Relaxed structures from a DFT study of Ti at the coincidence interface of Mo(110) with N-terminated WC-type TaN(0001)

They can include metastable forms and reference structures, such as a clean host or a free molecule. Learned potentials proposed many of the starting structures, and made any amorphous part.

A slab (Mo88N56Ta42Ti), relaxed in r2SCAN with the first 43 atoms held:
187
Lattice="0 7.7175 0 -13.6428 0 0 0 0 34.03" pbc="T T F"
Ta -7.311 0.34 13.397
Ta -13.247 1.516 13.412
Ta -2.503 2.002 13.376
Ta -5.38 2.527 13.371
Ta -8.296 3.112 13.43
Ta -0.578 4.255 13.393
Ta -3.467 4.739 13.373
Ta -6.343 5.292 13.394
Ta -12.262 6.477 13.447
Ta -1.54 6.986 13.381
Ta -4.421 7.488 13.366
Ta -10.272 0.92 13.471
Ta -11.268 3.704 13.487
Ta -9.288 5.874 13.455
N -6.949 1.996 14.668
N -7.91 4.771 14.691
N -5.987 6.945 14.685
N -8.869 7.511 14.684
N -12.034 0.483 14.808
N -1.248 0.929 14.797
N -4.09 1.382 14.767
N -9.873 2.564 14.752
N -13.005 3.226 14.801
N -2.207 3.646 14.785
N -5.044 4.138 14.751
N -0.305 5.943 14.792
N -3.147 6.373 14.777
N -10.993 5.407 14.867
Mo -2.553 1.939 16.229
Mo -5.4 2.187 16.242
Mo -0.736 4.326 16.245
Mo -3.5 4.634 16.224
Mo -1.613 6.983 16.233
Mo -4.436 7.294 16.222
Mo -13.432 1.659 16.27
Mo -9.119 4.539 16.331
Mo -6.352 4.677 16.347
Mo -12.505 6.724 16.314
Mo -10.798 1.793 16.408
Mo -8.129 2.03 16.39
Mo -9.86 7.12 16.394
Mo -7.203 7.239 16.376
Mo -11.783 4.179 16.456
N -1.132 0.95 6.517
N -4.056 1.507 6.498
N -6.984 2.057 6.526
N -12.827 3.148 6.547
N -2.106 3.709 6.507
N -5.032 4.264 6.503
N -7.958 4.81 6.543
N -0.158 5.908 6.531
N -3.081 6.467 6.499
N -6.008 7.02 6.512
N -11.854 0.389 6.557
N -9.906 2.597 6.564
N -10.88 5.35 6.565
N -8.932 7.562 6.554
Ta -2.457 2.038 7.529
Ta -5.387 2.59 7.528
Ta -3.433 4.795 7.524
Ta -6.365 5.345 7.542
Ta -1.482 6.996 7.541
Ta -4.41 7.552 7.521
Ta -7.344 0.38 7.556
Ta -10.271 0.921 7.597
Ta -13.181 1.476 7.572
Ta -8.321 3.134 7.576
Ta -11.241 3.676 7.599
Ta -0.509 4.237 7.557
Ta -9.296 5.886 7.591
Ta -12.211 6.433 7.588
N -1.173 0.915 9.124
N -4.109 1.458 9.104
N -7.05 2.009 9.132
N -2.151 3.668 9.113
N -5.091 4.213 9.109
N -8.026 4.767 9.15
N -0.197 5.879 9.139
N -3.129 6.421 9.106
N -6.071 6.968 9.118
N -11.9 0.366 9.166
N -9.968 2.568 9.173
N -12.867 3.125 9.156
N -10.934 5.325 9.175
N -8.999 7.525 9.162
Ta -7.361 0.352 10.521
Ta -13.202 1.473 10.536
Ta -2.483 2.011 10.494
Ta -5.409 2.554 10.493
Ta -8.336 3.112 10.542
Ta -0.533 4.226 10.519
Ta -3.458 4.762 10.489
Ta -6.385 5.311 10.509
Ta -1.508 6.977 10.504
Ta -4.433 7.515 10.487
Ta -10.284 0.916 10.566
Ta -11.256 3.676 10.572
Ta -9.31 5.872 10.559
Ta -12.229 6.434 10.555
N -4.101 1.441 11.929
N -2.164 3.663 11.944
N -5.074 4.197 11.937
N -3.132 6.407 11.933
N -6.044 6.954 11.939
N -11.914 0.385 12.007
N -1.191 0.92 11.956
N -7.022 2.002 11.95
N -9.959 2.572 12.016
N -12.885 3.145 11.994
N -8.001 4.765 11.974
N -10.94 5.336 12.027
N -0.218 5.894 11.973
N -8.981 7.523 11.99
Mo -0.844 0.583 18.502
Mo -6.303 0.711 18.493
Mo -3.573 0.686 18.473
Mo -1.765 3.197 18.491
Mo -7.24 3.279 18.495
Mo -4.48 3.277 18.482
Mo -13.584 5.701 18.543
Mo -8.163 5.826 18.525
Mo -2.661 5.806 18.476
Mo -5.398 5.855 18.479
Mo -11.799 0.55 18.594
Mo -9.06 0.658 18.606
Mo -12.705 3.111 18.62
Mo -9.971 3.192 18.625
Mo -10.875 5.726 18.612
Mo -2.687 1.945 20.735
Mo -5.413 1.979 20.733
Mo -3.601 4.536 20.729
Mo -4.498 7.118 20.728
Mo -1.784 7.079 20.737
Mo -13.613 1.919 20.77
Mo -10.859 1.912 20.824
Mo -8.118 1.944 20.789
Mo -11.786 4.485 20.817
Mo -9.029 4.499 20.795
Mo -6.314 4.546 20.75
Mo -0.88 4.505 20.765
Mo -12.698 7.059 20.784
Mo -9.949 7.063 20.801
Mo -7.22 7.099 20.773
Mo -11.787 0.64 23.01
Mo -9.036 0.647 23.033
Mo -6.313 0.645 22.99
Mo -3.607 0.65 22.958
Mo -0.873 0.646 22.982
Mo -12.694 3.217 23.009
Mo -9.953 3.21 23.018
Mo -7.229 3.217 23.017
Mo -4.505 3.222 22.966
Mo -1.788 3.221 22.972
Mo -13.613 5.788 22.988
Mo -10.863 5.786 23.008
Mo -8.134 5.788 23.01
Mo -5.422 5.784 22.982
Mo -2.697 5.796 22.973
Mo -13.612 1.932 25.229
Mo -8.123 1.93 25.248
Mo -5.427 1.948 25.23
Mo -2.686 1.925 25.201
Mo -11.786 4.503 25.219
Mo -6.313 4.494 25.233
Mo -3.596 4.504 25.219
Mo -0.872 4.502 25.228
Mo -12.683 7.066 25.248
Mo -9.955 7.08 25.238
Mo -7.222 7.073 25.235
Mo -4.5 7.072 25.214
Mo -1.778 7.081 25.206
Mo -10.868 1.933 25.25
Mo -9.036 4.492 25.268
Mo -9.065 0.561 27.309
Mo -6.284 0.627 27.322
Mo -3.598 0.645 27.334
Mo -10.008 3.182 27.329
Mo -4.43 3.219 27.324
Mo -1.825 3.209 27.349
Mo -8.103 5.793 27.317
Mo -2.665 5.814 27.339
Mo -5.405 5.857 27.31
Mo -11.832 0.651 27.354
Mo -0.876 0.676 27.355
Mo -12.648 3.216 27.352
Ti -10.872 5.772 27.446
Mo -0.003 5.766 27.35

A slab (Mo88N56Ta42Ti), relaxed in r2SCAN with the first 43 atoms held:
187
Lattice="0 7.7175 0 -13.6428 0 0 0 0 34.03" pbc="T T F"
Ta -7.311 0.34 13.397
Ta -13.247 1.516 13.412
Ta -2.503 2.002 13.376
Ta -5.38 2.527 13.371
Ta -8.296 3.112 13.43
Ta -0.578 4.255 13.393
Ta -3.467 4.739 13.373
Ta -6.343 5.292 13.394
Ta -12.262 6.477 13.447
Ta -1.54 6.986 13.381
Ta -4.421 7.488 13.366
Ta -10.272 0.92 13.471
Ta -11.268 3.704 13.487
Ta -9.288 5.874 13.455
N -6.949 1.996 14.668
N -7.91 4.771 14.691
N -5.987 6.945 14.685
N -8.869 7.511 14.684
N -12.034 0.483 14.808
N -1.248 0.929 14.797
N -4.09 1.382 14.767
N -9.873 2.564 14.752
N -13.005 3.226 14.801
N -2.207 3.646 14.785
N -5.044 4.138 14.751
N -0.305 5.943 14.792
N -3.147 6.373 14.777
N -10.993 5.407 14.867
Mo -2.553 1.939 16.229
Mo -5.4 2.187 16.242
Mo -0.736 4.326 16.245
Mo -3.5 4.634 16.224
Mo -1.613 6.983 16.233
Mo -4.436 7.294 16.222
Mo -13.432 1.659 16.27
Mo -9.119 4.539 16.331
Mo -6.352 4.677 16.347
Mo -12.505 6.724 16.314
Mo -10.798 1.793 16.408
Mo -8.129 2.03 16.39
Mo -9.86 7.12 16.394
Mo -7.203 7.239 16.376
Mo -11.783 4.179 16.456
N -1.13 0.949 6.517
N -4.055 1.506 6.498
N -6.982 2.056 6.526
N -12.826 3.148 6.547
N -2.104 3.708 6.507
N -5.031 4.263 6.503
N -7.956 4.809 6.542
N -0.157 5.907 6.531
N -3.079 6.466 6.499
N -6.007 7.019 6.512
N -11.853 0.388 6.557
N -9.904 2.596 6.564
N -10.878 5.349 6.565
N -8.931 7.561 6.554
Ta -2.457 2.037 7.529
Ta -5.387 2.59 7.528
Ta -3.433 4.795 7.524
Ta -6.365 5.344 7.542
Ta -1.482 6.996 7.541
Ta -4.41 7.551 7.521
Ta -7.344 0.38 7.556
Ta -10.27 0.921 7.597
Ta -13.181 1.476 7.572
Ta -8.321 3.133 7.576
Ta -11.241 3.676 7.599
Ta -0.509 4.236 7.557
Ta -9.296 5.885 7.591
Ta -12.211 6.433 7.587
N -1.173 0.915 9.124
N -4.11 1.458 9.104
N -7.05 2.009 9.132
N -2.151 3.668 9.113
N -5.091 4.213 9.109
N -8.026 4.767 9.15
N -0.197 5.879 9.139
N -3.129 6.421 9.106
N -6.071 6.968 9.118
N -11.9 0.367 9.166
N -9.968 2.568 9.173
N -12.867 3.125 9.156
N -10.934 5.325 9.175
N -8.999 7.526 9.162
Ta -7.361 0.352 10.521
Ta -13.203 1.473 10.536
Ta -2.483 2.011 10.494
Ta -5.409 2.554 10.493
Ta -8.336 3.112 10.542
Ta -0.534 4.226 10.519
Ta -3.458 4.762 10.489
Ta -6.385 5.311 10.509
Ta -1.508 6.977 10.504
Ta -4.433 7.515 10.487
Ta -10.284 0.916 10.566
Ta -11.256 3.676 10.572
Ta -9.31 5.872 10.559
Ta -12.229 6.434 10.555
N -4.101 1.441 11.929
N -2.164 3.663 11.943
N -5.073 4.197 11.937
N -3.132 6.407 11.933
N -6.044 6.954 11.939
N -11.914 0.385 12.007
N -1.191 0.92 11.956
N -7.022 2.002 11.95
N -9.959 2.572 12.016
N -12.885 3.145 11.994
N -8.001 4.765 11.974
N -10.94 5.335 12.027
N -0.218 5.893 11.973
N -8.981 7.523 11.99
Mo -0.846 0.588 18.501
Mo -6.304 0.712 18.494
Mo -3.574 0.688 18.474
Mo -1.766 3.2 18.497
Mo -7.238 3.283 18.494
Mo -4.482 3.28 18.481
Mo -13.589 5.706 18.544
Mo -8.165 5.828 18.523
Mo -2.664 5.807 18.478
Mo -5.399 5.854 18.477
Mo -11.803 0.553 18.597
Mo -9.061 0.662 18.603
Mo -12.706 3.115 18.619
Mo -9.973 3.197 18.626
Mo -10.879 5.729 18.61
Mo -5.412 1.979 20.74
Mo -2.686 1.954 20.74
Mo -3.598 4.539 20.732
Mo -4.496 7.122 20.735
Mo -1.786 7.088 20.747
Mo -13.618 1.927 20.781
Mo -10.87 1.921 20.816
Mo -8.127 1.942 20.785
Mo -11.797 4.491 20.811
Mo -9.034 4.501 20.793
Mo -6.316 4.548 20.757
Mo -0.879 4.512 20.761
Mo -12.701 7.066 20.788
Mo -9.953 7.064 20.8
Mo -7.215 7.101 20.765
Mo -11.791 0.646 23.008
Mo -9.048 0.661 22.995
Mo -6.32 0.656 22.977
Mo -3.601 0.651 22.961
Mo -0.881 0.652 22.992
Mo -12.701 3.22 23.011
Mo -9.963 3.229 23.009
Mo -7.212 3.237 23.006
Mo -4.51 3.226 22.972
Mo -1.796 3.222 22.993
Mo -13.619 5.795 23.005
Mo -10.867 5.795 23.017
Mo -8.138 5.806 23.007
Mo -5.417 5.795 22.972
Mo -2.682 5.797 22.963
Mo -4.495 7.097 25.149
Mo -13.599 1.95 25.248
Mo -8.153 1.921 25.171
Mo -5.427 1.927 25.247
Mo -2.695 1.973 25.219
Mo -9.026 4.476 25.248
Mo -3.62 4.547 25.206
Mo -0.869 4.524 25.243
Mo -12.697 7.084 25.246
Mo -9.963 7.07 25.232
Mo -7.218 7.059 25.194
Mo -10.863 1.919 25.262
Mo -11.783 4.517 25.254
Mo -6.32 4.485 25.273
Mo -1.804 7.126 25.26
Mo -8.955 0.592 27.341
Mo -9.952 3.174 27.327
Mo -1.809 3.239 27.323
Mo -4.5 3.469 27.274
Mo -8.145 5.726 27.28
Mo -10.858 5.798 27.343
Mo -2.689 5.85 27.31
Mo -11.775 0.631 27.371
Mo -0.83 0.695 27.36
Mo -12.655 3.253 27.367
Mo -13.637 5.802 27.365
Mo -5.842 7.201 27.434
Ti -3.673 0.787 27.479
Mo -6.757 1.903 27.488

A slab (Mo88N56Ta42Ti), relaxed in r2SCAN with the first 43 atoms held:
187
Lattice="0 7.7175 0 -13.6428 0 0 0 0 34.03" pbc="T T F"
Ta -7.311 0.34 13.397
Ta -13.247 1.516 13.412
Ta -2.503 2.002 13.376
Ta -5.38 2.527 13.371
Ta -8.296 3.112 13.43
Ta -0.578 4.255 13.393
Ta -3.467 4.739 13.373
Ta -6.343 5.292 13.394
Ta -12.262 6.477 13.447
Ta -1.54 6.986 13.381
Ta -4.421 7.488 13.366
Ta -10.272 0.92 13.471
Ta -11.268 3.704 13.487
Ta -9.288 5.874 13.455
N -6.949 1.996 14.668
N -7.91 4.771 14.691
N -5.987 6.945 14.685
N -8.869 7.511 14.684
N -12.034 0.483 14.808
N -1.248 0.929 14.797
N -4.09 1.382 14.767
N -9.873 2.564 14.752
N -13.005 3.226 14.801
N -2.207 3.646 14.785
N -5.044 4.138 14.751
N -0.305 5.943 14.792
N -3.147 6.373 14.777
N -10.993 5.407 14.867
Mo -2.553 1.939 16.229
Mo -5.4 2.187 16.242
Mo -0.736 4.326 16.245
Mo -3.5 4.634 16.224
Mo -1.613 6.983 16.233
Mo -4.436 7.294 16.222
Mo -13.432 1.659 16.27
Mo -9.119 4.539 16.331
Mo -6.352 4.677 16.347
Mo -12.505 6.724 16.314
Mo -10.798 1.793 16.408
Mo -8.129 2.03 16.39
Mo -9.86 7.12 16.394
Mo -7.203 7.239 16.376
Mo -11.783 4.179 16.456
N -1.131 0.949 6.517
N -4.055 1.506 6.498
N -6.982 2.056 6.526
N -12.826 3.148 6.547
N -2.105 3.708 6.507
N -5.031 4.263 6.503
N -7.957 4.809 6.542
N -0.157 5.907 6.531
N -3.08 6.466 6.499
N -6.007 7.019 6.512
N -11.853 0.388 6.557
N -9.905 2.596 6.564
N -10.879 5.349 6.565
N -8.931 7.561 6.554
Ta -2.457 2.037 7.529
Ta -5.387 2.59 7.528
Ta -3.433 4.795 7.524
Ta -6.365 5.344 7.542
Ta -1.482 6.996 7.541
Ta -4.41 7.552 7.521
Ta -7.344 0.38 7.556
Ta -10.271 0.921 7.597
Ta -13.181 1.476 7.572
Ta -8.321 3.133 7.576
Ta -11.241 3.676 7.599
Ta -0.509 4.236 7.557
Ta -9.296 5.885 7.591
Ta -12.211 6.433 7.587
N -1.173 0.915 9.124
N -4.11 1.458 9.104
N -7.05 2.01 9.132
N -2.151 3.668 9.113
N -5.091 4.213 9.109
N -8.026 4.768 9.15
N -0.197 5.879 9.139
N -3.129 6.421 9.106
N -6.071 6.968 9.118
N -11.9 0.367 9.166
N -9.968 2.568 9.173
N -12.867 3.125 9.156
N -10.934 5.325 9.175
N -8.999 7.526 9.162
Ta -7.361 0.352 10.521
Ta -13.203 1.473 10.536
Ta -2.483 2.011 10.494
Ta -5.409 2.554 10.493
Ta -8.336 3.112 10.542
Ta -0.533 4.226 10.519
Ta -3.458 4.762 10.489
Ta -6.385 5.311 10.509
Ta -1.508 6.977 10.504
Ta -4.433 7.515 10.487
Ta -10.284 0.916 10.566
Ta -11.256 3.676 10.572
Ta -9.31 5.872 10.559
Ta -12.229 6.434 10.555
N -4.101 1.441 11.929
N -2.164 3.663 11.943
N -5.073 4.197 11.937
N -3.132 6.407 11.933
N -6.044 6.954 11.939
N -11.914 0.385 12.007
N -1.191 0.92 11.956
N -7.022 2.002 11.95
N -9.959 2.572 12.016
N -12.885 3.145 11.994
N -8.001 4.766 11.974
N -10.94 5.336 12.027
N -0.217 5.893 11.973
N -8.981 7.523 11.99
Mo -0.844 0.584 18.5
Mo -6.305 0.712 18.494
Mo -3.572 0.686 18.475
Mo -1.764 3.197 18.496
Mo -7.238 3.283 18.492
Mo -4.482 3.279 18.478
Mo -13.587 5.702 18.545
Mo -8.165 5.827 18.526
Mo -2.664 5.804 18.475
Mo -5.398 5.855 18.475
Mo -11.801 0.55 18.597
Mo -9.06 0.662 18.605
Mo -12.704 3.112 18.618
Mo -9.972 3.195 18.627
Mo -10.877 5.728 18.61
Mo -5.413 1.981 20.739
Mo -2.686 1.952 20.73
Mo -3.598 4.539 20.727
Mo -4.498 7.119 20.73
Mo -1.781 7.086 20.748
Mo -13.613 1.923 20.778
Mo -10.867 1.917 20.821
Mo -8.128 1.939 20.79
Mo -11.793 4.487 20.817
Mo -9.031 4.501 20.792
Mo -6.316 4.545 20.758
Mo -0.881 4.508 20.756
Mo -12.697 7.062 20.791
Mo -9.951 7.063 20.804
Mo -7.212 7.1 20.766
Mo -11.79 0.646 23.005
Mo -6.319 0.65 22.977
Mo -3.601 0.649 22.954
Mo -9.042 0.652 23.001
Mo -0.879 0.651 22.984
Mo -12.701 3.221 23.007
Mo -9.962 3.216 23.02
Mo -7.214 3.237 23.009
Mo -4.504 3.215 22.968
Mo -1.791 3.226 22.984
Mo -13.611 5.8 23.009
Mo -10.86 5.788 23.019
Mo -8.138 5.8 23.015
Mo -5.419 5.782 22.975
Mo -2.689 5.795 22.959
Mo -4.49 7.085 25.143
Mo -8.139 1.923 25.185
Mo -5.438 1.939 25.225
Mo -2.69 1.958 25.193
Mo -11.78 4.509 25.248
Mo -9.014 4.479 25.246
Mo -3.617 4.535 25.217
Mo -0.878 4.516 25.227
Mo -12.7 7.077 25.238
Mo -9.976 7.08 25.243
Mo -7.201 7.054 25.21
Mo -1.795 7.108 25.237
Mo -13.594 1.933 25.258
Mo -10.864 1.92 25.254
Mo -6.308 4.496 25.26
Mo -8.917 0.592 27.336
Mo -3.653 0.726 27.345
Mo -9.974 3.141 27.324
Mo -4.372 3.298 27.329
Mo -1.798 3.254 27.348
Mo -8.221 5.726 27.317
Mo -13.614 5.809 27.341
Mo -2.723 5.852 27.304
Mo -0.933 0.678 27.358
Mo -12.694 3.274 27.361
Mo -10.812 5.748 27.35
Ti -11.777 0.643 27.474
Mo -6.693 1.811 27.54
Mo -5.857 7.204 27.503
